Relaxed structures: RaPdO2

One point defect at a time was put into RaPdO2: O vacancy; Pd vacancy. The perfect cell has 32 atoms. Its lattice was held, and the atoms relaxed.

RaPdO2 (Cmcm), relaxed in r2SCAN (our DFT code):
{"group": "Cmcm", "cell": {"a": 5.949, "b": 9.456, "c": 5.303}, "sites": [["O", "8g", 0.2268, 0.0832, 0.75], ["Pd", "4a", 0, 0, 0], ["Ra", "4c", 0, 0.3458, 0.75]]}

RaPdO2 (Cmcm), relaxed in optPBE-vdW (VASP):
{"group": "Cmcm", "cell": {"a": 5.99, "b": 9.513, "c": 5.363}, "sites": [["O", "8g", 0.2286, 0.0846, 0.75], ["Pd", "4a", 0, 0, 0], ["Ra", "4c", 0, 0.3457, 0.75]]}

A neutral O vacancy in RaPdO2 (Cmcm), 32-atom cell, relaxed in r2SCAN (our DFT code):
31
Lattice="-5.9489 0 -5.3034 5.9489 0 -5.3034 0 -9.4563 -5.3034" pbc="T T T"
Pd -0.002 -9.449 -15.893
Pd 0.029 -9.409 -13.211
O -1.316 -8.62 -11.933
Ra 0.026 -6.11 -11.933
Pd 0.029 -9.409 -10.655
Pd -2.981 -4.747 -10.604
Ra -2.928 -8.028 -9.496
O -1.467 -0.879 -9.511
O -4.319 -5.525 -9.259
O -1.622 -5.519 -9.28
O 1.63 -5.525 -9.303
O 4.327 -5.519 -9.282
O 1.336 -0.759 -9.254
Ra -0.014 -3.234 -9.207
Ra 3.021 -8.028 -9.066
Pd -0.002 -9.449 -7.972
Pd -2.968 -4.731 -7.955
Pd 2.968 -4.747 -7.958
O -1.344 -8.66 -6.629
O 1.386 -8.649 -6.629
Ra -0.038 -6.201 -6.629
O 1.62 -3.967 -6.629
O 4.319 -3.967 -6.629
O -4.312 -3.925 -6.629
O -1.614 -3.927 -6.629
Ra -2.971 -1.498 -6.629
Ra 3.014 -1.468 -6.629
Pd -2.968 -4.731 -5.303
Ra -0.014 -3.234 -4.051
O 1.336 -0.759 -4.004
O -1.467 -0.879 -3.748

A neutral O vacancy in RaPdO2 (Cmcm), 32-atom cell, relaxed in PBEsol (our DFT code):
31
Lattice="-5.8607 0 -5.2777 5.8607 0 -5.2777 0 -9.3774 -5.2777" pbc="T T T"
Pd -0.003 -9.369 -15.819
Pd 0.03 -9.327 -13.154
O -1.292 -8.538 -11.875
Ra 0.041 -6.066 -11.875
Pd 0.03 -9.327 -10.596
Pd -2.935 -4.71 -10.554
Ra -2.883 -7.964 -9.472
O -1.462 -0.886 -9.485
O 1.604 -5.487 -9.26
O -4.257 -5.487 -9.212
O -1.592 -5.481 -9.232
O 4.269 -5.481 -9.24
Ra -0.017 -3.208 -9.162
O 1.319 -0.756 -9.213
Ra 2.978 -7.964 -9
Pd -0.003 -9.369 -7.93
Pd -2.922 -4.687 -7.915
Pd 2.926 -4.71 -7.918
O -1.33 -8.583 -6.597
O 1.372 -8.567 -6.597
Ra -0.041 -6.145 -6.597
O -4.253 -3.879 -6.597
O -1.58 -3.881 -6.597
O 1.592 -3.929 -6.597
O 4.262 -3.929 -6.597
Ra -2.924 -1.487 -6.597
Ra 2.957 -1.45 -6.597
Pd -2.922 -4.687 -5.279
Ra -0.017 -3.208 -4.032
O 1.319 -0.756 -3.981
O -1.462 -0.886 -3.709

A neutral O vacancy in RaPdO2 (Cmcm), 32-atom cell, relaxed in optPBE-vdW (VASP):
31
Lattice="-5.9896 0 -5.363 5.9896 0 -5.363 0 -9.5127 -5.363" pbc="T T T"
Pd 0.043 -9.457 -13.365
O -1.319 -8.66 -12.067
Ra 0.026 -6.145 -12.067
Pd 0.043 -9.457 -10.769
Pd 5.98 -9.503 -10.712
Pd -3.001 -4.774 -10.725
Ra -2.942 -8.076 -9.602
O -1.502 -0.914 -9.645
O -4.356 -5.573 -9.365
O -1.622 -5.565 -9.387
O 1.633 -5.573 -9.406
O 4.368 -5.565 -9.384
O 1.351 -0.773 -9.37
Ra -0.013 -3.249 -9.309
Ra 3.047 -8.076 -9.168
Pd -0.01 -9.503 -8.059
Pd -2.988 -4.761 -8.044
Pd 2.989 -4.774 -8.046
O -1.375 -8.689 -6.704
O 1.406 -8.683 -6.704
Ra -0.035 -6.237 -6.704
O 1.621 -3.974 -6.704
O 4.36 -3.976 -6.704
O -4.352 -3.936 -6.704
O -1.613 -3.936 -6.704
Ra -2.986 -1.507 -6.704
Ra 3.036 -1.481 -6.704
Pd -2.988 -4.761 -5.364
Ra -0.013 -3.249 -4.098
O 1.351 -0.773 -4.038
O -1.502 -0.914 -3.763

A neutral Pd vacancy in RaPdO2 (Cmcm), 32-atom cell, spin-polarized, relaxed in r2SCAN (our DFT code):
{"group": "C2/m", "cell": {"a": 10.607, "b": 11.898, "c": 10.842, "beta": 119.29}, "sites": [["O", "8j", 0.0829, 0.3618, 0.4175], ["O", "8j", 0.0843, 0.1371, 0.4167], ["O", "8j", 0.164, 0.1134, 0.0874], ["O", "8j", 0.211, 0.3768, 0.0996], ["Pd", "2a", 0, 0, 0], ["Pd", "4f", 0.25, 0.25, 0.5], ["Pd", "4h", 0, 0.2491, 0.5], ["Pd", "4i", 0.2397, 0, 0.9929], ["Ra", "4i", 0.2002, 0, 0.667], ["Ra", "4i", 0.2158, 0.5, 0.6516], ["Ra", "8j", 0.0529, 0.2576, 0.8539]]}

A neutral Pd vacancy in RaPdO2 (Cmcm), 32-atom cell, spin-polarized, relaxed in PBEsol (our DFT code):
{"group": "C2/m", "cell": {"a": 10.555, "b": 11.721, "c": 10.761, "beta": 119.37}, "sites": [["O", "8j", 0.0825, 0.3621, 0.4169], ["O", "8j", 0.0839, 0.1364, 0.4157], ["O", "8j", 0.165, 0.1139, 0.0876], ["O", "8j", 0.211, 0.3757, 0.1002], ["Pd", "2a", 0, 0, 0], ["Pd", "4f", 0.25, 0.25, 0.5], ["Pd", "4h", 0, 0.249, 0.5], ["Pd", "4i", 0.2402, 0, 0.9931], ["Ra", "4i", 0.1993, 0, 0.6673], ["Ra", "4i", 0.2187, 0.5, 0.6516], ["Ra", "8j", 0.0535, 0.2574, 0.8541]]}

A neutral Pd vacancy in RaPdO2 (Cmcm), 32-atom cell, spin-polarized, relaxed in optPBE-vdW (VASP):
{"group": "C2/m", "cell": {"a": 10.726, "b": 11.979, "c": 10.92, "beta": 119.41}, "sites": [["O", "8j", 0.0822, 0.3629, 0.416], ["O", "8j", 0.0837, 0.1363, 0.4157], ["O", "8j", 0.1651, 0.1141, 0.0886], ["O", "8j", 0.2096, 0.3758, 0.0999], ["Pd", "2a", 0, 0, 0], ["Pd", "4f", 0.25, 0.25, 0.5], ["Pd", "4h", 0, 0.2492, 0.5], ["Pd", "4i", 0.2417, 0, 0.9938], ["Ra", "4i", 0.2011, 0, 0.6671], ["Ra", "4i", 0.2143, 0.5, 0.6521], ["Ra", "8j", 0.0527, 0.257, 0.8538]]}
